Relaxed structures from a DFT study of CH3CCH3 adsorbed on Al-terminated γ-TiAl(110)

They can include metastable forms and reference structures, such as a clean host or a free molecule. Learned potentials proposed many of the starting structures, and made any amorphous part.

A slab (Al48C3H6Ti36), relaxed in rev-vdW-DF2 with the first 48 atoms held:
93
Lattice="12.1905 0 0 -4.0635 11.2331 0 0 0 25" pbc="T T F"
Al 0 1.404 6
Al 4.064 1.404 6
Al 8.127 1.404 6
Al 0 4.212 6
Al 4.064 4.212 6
Al 8.127 4.212 6
Al 0 7.021 6
Al 4.064 7.021 6
Al 8.127 7.021 6
Al 0 9.829 6
Al 4.064 9.829 6
Al 8.127 9.829 6
Ti 2.032 0 7.404
Ti 6.095 0 7.404
Ti 10.159 0 7.404
Ti 2.032 2.808 7.404
Ti 6.095 2.808 7.404
Ti 10.159 2.808 7.404
Ti -2.032 5.617 7.404
Ti 2.032 5.617 7.404
Ti 6.095 5.617 7.404
Ti -2.032 8.425 7.404
Ti 2.032 8.425 7.404
Ti 6.095 8.425 7.404
Al 0 1.404 8.808
Al 4.064 1.404 8.808
Al 8.127 1.404 8.808
Al 0 4.212 8.808
Al 4.064 4.212 8.808
Al 8.127 4.212 8.808
Al 0 7.021 8.808
Al 4.064 7.021 8.808
Al 8.127 7.021 8.808
Al 0 9.829 8.808
Al 4.064 9.829 8.808
Al 8.127 9.829 8.808
Ti 2.032 0 10.212
Ti 6.095 0 10.212
Ti 10.159 0 10.212
Ti 2.032 2.808 10.212
Ti 6.095 2.808 10.212
Ti 10.159 2.808 10.212
Ti -2.032 5.617 10.212
Ti 2.032 5.617 10.212
Ti 6.095 5.617 10.212
Ti -2.032 8.425 10.212
Ti 2.032 8.425 10.212
Ti 6.095 8.425 10.212
Al 0 1.406 11.631
Al 4.063 1.406 11.631
Al 8.127 1.402 11.636
Al 0 4.211 11.631
Al 4.063 4.215 11.636
Al 8.128 4.211 11.631
Al -0.011 7.012 11.62
Al 8.138 7.013 11.62
Al -0.011 9.837 11.62
Al 8.138 9.838 11.62
Al 4.065 7.034 11.678
Al 4.062 9.816 11.678
Ti 2.032 0.008 13.039
Ti 6.093 0.007 13.041
Ti 10.161 0.006 13.044
Ti 2.027 2.806 13.043
Ti 6.095 2.809 13.035
Ti 10.163 2.811 13.042
Ti 2.03 5.611 13.044
Ti 6.098 5.61 13.04
Ti 10.159 5.609 13.039
Ti 1.953 8.424 12.973
Ti 6.174 8.427 12.973
Ti -2.031 8.425 13.054
Al -0.003 1.405 14.364
Al 4.067 1.405 14.361
Al 8.124 1.423 14.364
Al 0.003 4.212 14.364
Al 4.066 4.195 14.365
Al 8.124 4.212 14.361
Al 0.004 7.011 14.357
Al 8.122 7.01 14.359
Al 0.006 9.84 14.359
Al 8.124 9.838 14.357
Al 4.066 6.964 14.535
Al 4.058 9.888 14.54
C 4.065 8.425 15.948
H 1.878 8.411 16.289
H 6.255 8.433 16.276
C 5.314 8.424 16.845
C 2.822 8.418 16.852
H 2.82 7.529 17.512
H 5.331 7.53 17.497
H 2.808 9.305 17.514
H 5.323 9.306 17.513

A slab (Al48C3H6Ti36), relaxed in rev-vdW-DF2 with the first 48 atoms held:
93
Lattice="12.1905 0 0 -4.0635 11.2331 0 0 0 25" pbc="T T F"
Al 0 1.404 6
Al 4.064 1.404 6
Al 8.127 1.404 6
Al 0 4.212 6
Al 4.064 4.212 6
Al 8.127 4.212 6
Al 0 7.021 6
Al 4.064 7.021 6
Al 8.127 7.021 6
Al 0 9.829 6
Al 4.064 9.829 6
Al 8.127 9.829 6
Ti 2.032 0 7.404
Ti 6.095 0 7.404
Ti 10.159 0 7.404
Ti 2.032 2.808 7.404
Ti 6.095 2.808 7.404
Ti 10.159 2.808 7.404
Ti -2.032 5.617 7.404
Ti 2.032 5.617 7.404
Ti 6.095 5.617 7.404
Ti -2.032 8.425 7.404
Ti 2.032 8.425 7.404
Ti 6.095 8.425 7.404
Al 0 1.404 8.808
Al 4.064 1.404 8.808
Al 8.127 1.404 8.808
Al 0 4.212 8.808
Al 4.064 4.212 8.808
Al 8.127 4.212 8.808
Al 0 7.021 8.808
Al 4.064 7.021 8.808
Al 8.127 7.021 8.808
Al 0 9.829 8.808
Al 4.064 9.829 8.808
Al 8.127 9.829 8.808
Ti 2.032 0 10.212
Ti 6.095 0 10.212
Ti 10.159 0 10.212
Ti 2.032 2.808 10.212
Ti 6.095 2.808 10.212
Ti 10.159 2.808 10.212
Ti -2.032 5.617 10.212
Ti 2.032 5.617 10.212
Ti 6.095 5.617 10.212
Ti -2.032 8.425 10.212
Ti 2.032 8.425 10.212
Ti 6.095 8.425 10.212
Al 8.127 1.404 11.65
Al 0.003 4.209 11.627
Al 4.061 4.198 11.625
Al 8.127 4.194 11.628
Al 0 7.021 11.635
Al 4.066 7.009 11.618
Al 8.124 7.033 11.618
Al -0.003 9.832 11.627
Al 4.064 9.848 11.628
Al 8.13 9.843 11.625
Al 0.017 1.406 11.657
Al 4.046 1.402 11.657
Ti 2.046 5.595 13.031
Ti 6.13 5.608 13.003
Ti 10.109 5.627 13.015
Ti -2.046 8.446 13.032
Ti 2.082 8.415 13.015
Ti 6.061 8.433 13.003
Ti 2.035 0.025 13.125
Ti 6.066 0.003 13.074
Ti 10.186 0.013 13.076
Ti 2.028 2.783 13.125
Ti 6.068 2.795 13.076
Ti 10.189 2.806 13.074
Al -0.086 4.28 14.318
Al 4.154 4.262 14.32
Al 0 7.021 14.334
Al 4.075 7.008 14.345
Al 8.115 7.033 14.345
Al 0.086 9.762 14.317
Al 8.036 9.779 14.32
Al 8.127 1.404 14.364
Al 8.124 4.203 14.352
Al 4.067 9.838 14.352
Al -0.041 1.408 14.478
Al 4.104 1.4 14.477
C 2.031 1.404 15.312
H 2.038 3.601 15.85
H -2.037 10.441 15.85
C 2.028 0.202 16.312
C 2.036 2.607 16.312
H 1.14 0.256 16.974
H 2.918 0.252 16.972
H 1.147 2.557 16.973
H 2.925 2.552 16.973

A slab (Al48C3H6Ti36), relaxed in rev-vdW-DF2 with the first 48 atoms held:
93
Lattice="12.1905 0 0 -4.0635 11.2331 0 0 0 25" pbc="T T F"
Al 0 1.404 6
Al 4.064 1.404 6
Al 8.127 1.404 6
Al 0 4.212 6
Al 4.064 4.212 6
Al 8.127 4.212 6
Al 0 7.021 6
Al 4.064 7.021 6
Al 8.127 7.021 6
Al 0 9.829 6
Al 4.064 9.829 6
Al 8.127 9.829 6
Ti 2.032 0 7.404
Ti 6.095 0 7.404
Ti 10.159 0 7.404
Ti 2.032 2.808 7.404
Ti 6.095 2.808 7.404
Ti 10.159 2.808 7.404
Ti -2.032 5.617 7.404
Ti 2.032 5.617 7.404
Ti 6.095 5.617 7.404
Ti -2.032 8.425 7.404
Ti 2.032 8.425 7.404
Ti 6.095 8.425 7.404
Al 0 1.404 8.808
Al 4.064 1.404 8.808
Al 8.127 1.404 8.808
Al 0 4.212 8.808
Al 4.064 4.212 8.808
Al 8.127 4.212 8.808
Al 0 7.021 8.808
Al 4.064 7.021 8.808
Al 8.127 7.021 8.808
Al 0 9.829 8.808
Al 4.064 9.829 8.808
Al 8.127 9.829 8.808
Ti 2.032 0 10.212
Ti 6.095 0 10.212
Ti 10.159 0 10.212
Ti 2.032 2.808 10.212
Ti 6.095 2.808 10.212
Ti 10.159 2.808 10.212
Ti -2.032 5.617 10.212
Ti 2.032 5.617 10.212
Ti 6.095 5.617 10.212
Ti -2.032 8.425 10.212
Ti 2.032 8.425 10.212
Ti 6.095 8.425 10.212
Al 0.014 1.378 11.642
Al 8.128 1.416 11.596
Al -0.006 4.199 11.627
Al 4.064 4.196 11.643
Al 8.141 4.23 11.609
Al -0.004 7.031 11.639
Al 4.07 6.996 11.619
Al 8.136 7.046 11.623
Al 4.061 9.811 11.598
Al 8.147 9.857 11.64
Al 4.03 1.377 11.718
Al -0.032 9.859 11.715
Ti 6.192 0 12.964
Ti 6.17 2.846 13.018
Ti 10.143 2.793 13.009
Ti 2.009 5.579 13.027
Ti 6.144 5.634 13.024
Ti 10.146 5.64 13.022
Ti 2.087 8.377 13.016
Ti 6.081 8.437 13.013
Ti -2.054 8.473 13.049
Ti 5.979 11.229 13.03
Ti 1.997 2.767 13.05
Ti 2.348 0.003 13.834
Al -0.094 1.388 14.316
Al 4.082 4.276 14.341
Al 4.074 6.995 14.342
Al 8.04 9.847 14.313
Al 8.111 1.422 14.357
Al -0.032 4.191 14.355
Al 8.151 4.237 14.351
Al -0.004 6.954 14.352
Al 8.128 7.051 14.355
Al 4.042 9.802 14.359
Al 4.283 1.658 14.459
Al 0.223 9.579 14.466
C 3.716 0.003 15.613
H -2.584 11.231 15.793
H 5.877 0.008 16.191
C 2.423 0.002 16.41
C 4.876 0.007 16.647
H 2.328 0.907 17.036
H -1.73 10.334 17.042
H 4.803 0.894 17.306
H 0.742 10.356 17.31
